Relaxed structures: I41/a ZrGeO4(001) on Pnma NdBO3(101)

2 cells of ZrGeO4(001) on 1 of NdBO3(101), with [100] along [010]; the film is strained by +3.5% and +1.5% in the plane and −1.8% along its normal. The learned potential PET-MAD placed the film on the substrate, for up to three pairs of terminations. DFT then relaxed up to 6 Å on each side of the interface, with the rest of the substrate held and the rest of the film rigid, and the same atoms of each slab alone.

The interface (16 B, 14 Ge, 16 Nd, 104 O and 14 Zr atoms), relaxed in r2SCAN+rVV10:
164
Lattice="5.0397 0 0 0 9.882 0 0 0 50.4" pbc="T T F"
O 2.561 9.73 6.835
O 4.987 9.722 6.83
B 3.777 0.336 7.203
Nd 1.255 1.925 7.349
O 2.432 4.036 7.718
O 0.081 4.059 7.686
O 3.784 1.481 8.005
B 1.257 4.675 7.985
Nd 1.258 8.095 7.979
O 3.779 7.421 8.509
O 1.262 5.838 8.737
Nd 3.778 5.14 9.432
B 3.779 8.417 9.445
O 1.262 1.739 9.659
O 2.603 8.977 9.871
O 4.958 8.975 9.869
B 1.262 2.937 10.35
Nd 3.782 1.344 10.439
O 0.081 3.482 10.754
O 2.442 3.475 10.768
O 2.6 6.395 11.566
O 4.957 6.393 11.564
Nd 1.26 8.481 11.925
B 3.779 6.934 12.002
O 0.076 0.837 12.465
O 2.443 0.837 12.465
B 1.26 1.421 12.846
Nd 1.26 4.672 12.755
O 3.78 8.085 12.768
O 3.78 4.05 13.407
O 1.26 2.479 13.711
B 3.78 5.109 14.272
O 1.26 8.326 14.35
Nd 3.78 1.858 14.364
O 2.596 5.692 14.654
O 4.963 5.692 14.654
B 1.26 9.496 15.057
Nd 3.78 7.92 15.155
O 0.076 0.17 15.478
O 2.443 0.17 15.478
O 2.596 3.077 16.294
O 4.963 3.077 16.294
Nd 1.26 5.209 16.618
B 3.78 3.633 16.716
O 0.076 7.437 17.119
O 2.443 7.437 17.119
Nd 1.26 1.39 17.409
O 3.78 4.803 17.423
B 1.26 8.02 17.501
O 3.78 0.768 18.061
O 1.26 9.079 18.365
B 3.78 1.827 18.926
O 1.26 5.044 19.004
Nd 3.78 8.457 19.018
O 2.596 2.41 19.308
O 4.963 2.41 19.308
B 1.272 6.198 19.729
Nd 3.764 4.607 19.823
O 2.46 6.759 20.122
O 0.095 6.742 20.196
O 4.946 9.667 20.781
O 2.594 9.635 21.157
B 3.823 0.34 21.324
Nd 1.257 1.959 21.321
O 2.359 4.218 21.79
O 3.869 1.582 21.903
O 5.028 4.147 21.863
Nd 1.201 7.938 22.06
B 1.169 4.734 22.24
O 3.595 7.357 22.928
O 1.151 5.786 23.116
O 4.928 9.226 23.489
O 1.417 2.028 23.669
Nd 3.685 5.184 23.705
B 3.828 8.448 23.734
Nd 3.725 1.279 24.224
O 2.914 8.884 24.677
B 1.305 2.766 24.907
O 2.295 3.866 25.047
O 4.923 3.003 25.216
O 1.974 1.851 26.021
O 4.48 5.389 25.987
O 2.105 6.928 26.007
O 4.564 0.172 26.146
Ge 0.84 6.069 26.83
Zr 3.277 8.452 26.845
Zr 3.444 3.663 26.867
Ge 0.752 1.027 27.033
O 1.666 4.704 27.665
O 4.983 7.418 27.653
O 1.74 9.604 27.713
O 4.983 2.409 27.803
O 2.496 2.414 28.6
O 4.202 4.748 28.602
O 2.484 7.348 28.63
O 4.247 9.698 28.653
Ge 3.365 1.123 29.484
Zr 0.851 3.571 29.459
Ge 3.349 6.05 29.474
Zr 0.823 8.506 29.462
O 2.004 0.28 30.301
O 4.696 1.951 30.349
O 2.017 5.207 30.31
O 4.708 6.868 30.298
O 2.012 2.752 31.202
O 4.71 4.394 31.202
O 2.012 7.693 31.202
O 4.71 9.335 31.202
Ge 3.361 3.572 32.049
Ge 3.361 8.513 32.049
Zr 0.841 1.101 32.058
Zr 0.841 6.042 32.058
O 4.205 2.252 32.91
O 2.512 4.888 32.912
O 4.205 7.193 32.91
O 2.512 9.829 32.912
O 1.684 2.251 33.789
O 5.034 4.889 33.789
O 1.684 7.192 33.789
O 5.034 9.83 33.789
Zr 3.36 1.103 34.641
Zr 3.36 6.043 34.641
Ge 0.841 3.572 34.651
Ge 0.841 8.513 34.651
O 4.533 2.751 35.499
O 2.19 4.393 35.497
O 4.533 7.692 35.499
O 2.19 9.334 35.497
O 4.532 0.281 36.381
O 2.19 1.924 36.381
O 4.532 5.222 36.381
O 2.19 6.865 36.381
Ge 0.841 1.102 37.229
Zr 3.361 3.571 37.238
Ge 0.841 6.043 37.229
Zr 3.361 8.512 37.238
O 5.032 2.417 38.092
O 1.685 4.723 38.09
O 5.032 7.358 38.092
O 1.685 9.664 38.09
O 2.512 2.437 38.997
O 4.208 4.706 38.996
O 2.512 7.378 38.997
O 4.208 9.647 38.996
Ge 3.36 1.101 39.838
Zr 0.839 3.572 39.831
Ge 3.36 6.042 39.838
Zr 0.839 8.513 39.831
O 1.994 0.257 40.623
O 4.728 1.945 40.624
O 1.994 5.198 40.623
O 4.728 6.886 40.624
O 2.063 2.671 41.663
O 4.66 4.473 41.663
O 2.063 7.612 41.663
O 4.66 9.414 41.663
Zr 0.841 1.101 42.339
Zr 0.841 6.042 42.339
Ge 3.361 3.571 42.564
Ge 3.361 8.512 42.564
O 4.435 2.322 43.264
O 2.289 4.823 43.261
O 4.435 7.263 43.264
O 2.289 9.764 43.261

The strained slab of I41/a ZrGeO4(001) alone (14 Ge, 56 O and 14 Zr atoms), relaxed in r2SCAN+rVV10:
84
Lattice="5.0397 0 0 0 9.882 0 0 0 30.24" pbc="T T F"
O 4.652 0.025 6.507
O 2.155 2.123 6.507
O 4.652 4.965 6.506
O 2.155 7.064 6.507
Ge 0.884 1.074 7.199
Ge 0.884 6.014 7.199
Zr 3.404 3.544 7.427
Zr 3.404 8.485 7.428
O 5.018 2.356 8.108
O 1.79 4.732 8.107
O 5.018 7.297 8.107
O 1.789 9.673 8.107
O 2.555 2.418 9.139
O 4.252 4.67 9.139
O 2.555 7.358 9.139
O 4.253 9.611 9.139
Ge 3.404 1.073 9.948
Zr 0.884 3.544 9.916
Ge 3.404 6.014 9.948
Zr 0.884 8.485 9.916
O 2.046 0.24 10.768
O 4.762 1.907 10.768
O 2.046 5.181 10.768
O 4.762 6.848 10.768
O 2.055 2.723 11.674
O 4.753 4.366 11.674
O 2.055 7.664 11.674
O 4.753 9.307 11.674
Zr 0.884 1.072 12.53
Ge 3.404 3.544 12.521
Zr 0.884 6.013 12.53
Ge 3.404 8.485 12.521
O 4.247 2.224 13.382
O 2.555 4.859 13.384
O 4.247 7.165 13.382
O 2.555 9.8 13.384
O 1.726 2.223 14.261
O 0.037 4.86 14.26
O 1.726 7.163 14.261
O 0.037 9.801 14.26
Zr 3.403 1.074 15.113
Ge 0.884 3.543 15.123
Zr 3.403 6.015 15.113
Ge 0.884 8.484 15.123
O 4.576 2.722 15.97
O 2.233 4.365 15.969
O 4.576 7.663 15.97
O 2.233 9.306 15.969
O 4.575 0.253 16.853
O 2.233 1.895 16.853
O 4.575 5.194 16.853
O 2.233 6.836 16.853
Ge 0.884 1.073 17.7
Zr 3.404 3.543 17.71
Ge 0.884 6.014 17.7
Zr 3.404 8.484 17.71
O 0.035 2.389 18.564
O 1.728 4.694 18.561
O 0.035 7.33 18.564
O 1.728 9.635 18.561
O 2.555 2.408 19.469
O 4.251 4.678 19.468
O 2.555 7.349 19.469
O 4.251 9.619 19.468
Ge 3.403 1.073 20.31
Zr 0.882 3.543 20.303
Ge 3.403 6.014 20.31
Zr 0.882 8.484 20.303
O 2.037 0.229 21.095
O 4.771 1.916 21.096
O 2.037 5.17 21.095
O 4.771 6.857 21.096
O 2.106 2.643 22.134
O 4.703 4.445 22.135
O 2.106 7.583 22.134
O 4.703 9.386 22.135
Zr 0.884 1.072 22.81
Zr 0.884 6.013 22.81
Ge 3.404 3.543 23.036
Ge 3.404 8.484 23.036
O 4.478 2.293 23.736
O 2.332 4.795 23.733
O 4.478 7.234 23.736
O 2.332 9.736 23.733
